Relaxed crystal structures

CdPd2Te3 (P-3m1), relaxed in r2SCAN+rVV10:
{"group": "P-3m1", "cell": {"a": 7.929, "c": 5.334}, "sites": [["Pd", "1a", 0, 0, 0], ["Pd", "3e", 0.5, 0, 0], ["Cd", "2d", "1/3", "2/3", 0.3164], ["Te", "6i", 0.8268, 0.1732, 0.2549]]}

HgNi2Te3 (P-3m1), relaxed in r2SCAN+rVV10:
{"group": "P-3m1", "cell": {"a": 7.559, "c": 5.427}, "sites": [["Ni", "1a", 0, 0, 0], ["Ni", "3e", 0.5, 0, 0], ["Hg", "2d", "1/3", "2/3", 0.3058], ["Te", "6i", 0.8289, 0.1711, 0.2324]]}

Mn2PdTe3 (P-6m2), relaxed in r2SCAN+rVV10:
{"group": "P-6m2", "cell": {"a": 4.167, "c": 18.496}, "sites": [["Pd", "2g", 0, 0, 0.0787], ["Mn", "2g", 0, 0, 0.2375], ["Mn", "2g", 0, 0, 0.4124], ["Te", "1c", "1/3", "2/3", 0], ["Te", "2i", "2/3", "1/3", 0.153], ["Te", "2h", "1/3", "2/3", 0.3247], ["Te", "1f", "2/3", "1/3", 0.5]]}

Cu2ZnTe3 (Imm2), relaxed in r2SCAN+rVV10:
{"group": "Imm2", "cell": {"a": 12.512, "b": 4.167, "c": 5.891}, "sites": [["Zn", "2a", 0, 0, 0], ["Cu", "4c", 0.3325, 0, 0.0068], ["Te", "2b", 0, 0.5, 0.2673], ["Te", "4c", 0.1719, 0, 0.7474]]}
